Relaxed structures: ZnSe/Hg0.25Cd0.125Mg0.625S on ZnSe(001)

Each layer is strained to the substrate's lattice, and an alloy is one quasirandom cell.

Bulk Hg0.25Cd0.125Mg0.625S, strained in its (001) plane (2 Cd, 4 Hg, 10 Mg and 16 S atoms), relaxed in r2SCAN+rVV10:
32
Lattice="7.9861 0 0 0 7.9861 0 0 0 11.7251" pbc="T T T"
Hg 4.001 0.012 0.687
Mg -0.001 3.994 0.701
Cd 3.987 3.999 0.721
Hg 0.013 7.979 0.657
S 1.928 4.053 2.184
S 6.051 4.094 2.172
S 2 7.93 2.269
S 6.001 7.943 2.261
Cd 1.985 2.023 3.684
Hg 6.032 2.054 3.696
Mg 1.982 5.963 3.704
Mg 5.992 5.988 3.713
S 3.987 5.877 5.098
S 7.983 6 5.146
S 3.988 2.054 5.218
S 0.034 2.015 5.293
Mg 0.001 4.048 6.621
Hg 3.984 7.924 6.641
Mg 7.982 7.961 6.609
Mg 3.995 3.997 6.668
S 1.988 4.002 8.052
S 6.001 3.997 8.052
S 1.902 7.967 8.129
S 6.074 7.961 8.122
Mg 1.966 2.01 9.478
Mg 5.992 1.999 9.471
Mg 1.986 5.963 9.507
Mg 6.005 5.96 9.507
S 3.983 2.024 10.855
S 7.973 2.077 10.919
S 0.003 5.895 10.914
S 3.995 5.972 10.858

A superlattice of the two layers (4 Cd, 7 Hg, 13 Mg, 24 S, 24 Se and 24 Zn atoms), relaxed in r2SCAN:
96
Lattice="7.9861 0 0 0 7.9861 0 0 0 34.5275" pbc="T T T"
Zn 0.01 4.028 0.721
Zn 4.001 4.028 0.714
Zn 0.007 7.959 0.713
Zn 3.999 7.964 0.703
Se 2.006 4.013 2.128
Se 5.996 4.011 2.123
Se 2.006 7.981 2.121
Se 5.993 7.979 2.117
Zn 2.004 2.003 3.517
Zn 5.995 2.001 3.514
Zn 2.004 5.998 3.541
Zn 5.994 5.996 3.538
Se 0.005 2.002 4.929
Se 4 2.001 4.929
Se 0.005 5.994 4.945
Se 3.999 5.994 4.947
Zn 0.004 0.009 6.345
Zn 3.998 0.009 6.345
Zn 0.003 3.993 6.348
Zn 3.997 3.993 6.347
Se 2.001 0.001 7.75
Se 5.993 0.001 7.751
Se 2.001 3.994 7.757
Se 5.991 3.994 7.757
Zn 2.001 1.993 9.158
Zn 5.988 1.993 9.159
Zn 2.001 5.993 9.163
Zn 5.988 5.993 9.163
Se 0.001 1.987 10.556
Se 3.994 1.983 10.566
Se 0.001 5.993 10.566
Se 3.994 5.994 10.576
Zn 3.992 0 11.996
Zn 7.984 0.002 11.976
Zn 3.993 3.982 11.96
Zn 7.985 3.984 11.952
Se 1.985 0.004 13.393
Se 5.997 0.003 13.394
Se 1.992 3.976 13.362
Se 5.992 3.975 13.363
Zn 1.978 1.999 14.805
Zn 6.002 1.997 14.807
Zn 1.979 5.974 14.765
Zn 6.002 5.972 14.768
Se 3.989 5.967 16.132
Se 3.99 2.018 16.183
Se 7.984 2.064 16.229
Se 7.985 5.892 16.178
Hg 0.007 7.95 17.813
Mg 0 4.002 17.877
Cd 3.982 4.015 17.883
Hg 3.995 7.967 17.851
S 1.923 4.065 19.342
S 6.051 4.096 19.326
S 1.991 7.922 19.431
S 5.998 7.925 19.423
Cd 1.976 2.02 20.828
Hg 6.022 2.04 20.837
Mg 1.97 5.968 20.861
Mg 6.005 5.979 20.87
S 3.986 5.893 22.229
S 7.982 5.987 22.302
S 0.024 2.009 22.43
S 3.98 2.071 22.356
Mg 7.977 7.959 23.735
Mg 3.992 4.021 23.784
Mg 7.983 4.03 23.762
Hg 3.982 7.938 23.772
S 1.989 4.002 25.166
S 5.994 4 25.166
S 1.892 7.979 25.249
S 6.076 7.978 25.247
Mg 1.969 2.021 26.594
Mg 6.007 2.018 26.595
Mg 1.97 5.967 26.598
Mg 6.008 5.966 26.599
S 3.987 2.026 27.95
S 3.988 5.968 27.926
S 7.982 2.09 28.031
S 7.984 5.874 28.009
Mg 0.001 3.994 29.547
Cd 3.982 4.009 29.524
Hg 0.008 7.966 29.455
Hg 3.997 7.984 29.482
S 1.938 4.063 31.008
S 6.038 4.092 30.99
S 1.997 7.924 31.064
S 5.996 7.918 31.053
Cd 1.997 2.014 32.479
Hg 6.003 2.03 32.482
Mg 1.995 5.975 32.51
Mg 5.994 5.982 32.521
S 0.005 5.99 33.931
S 3.993 5.99 33.922
S 3.984 2.007 34.037
S 0.022 2.005 34.053
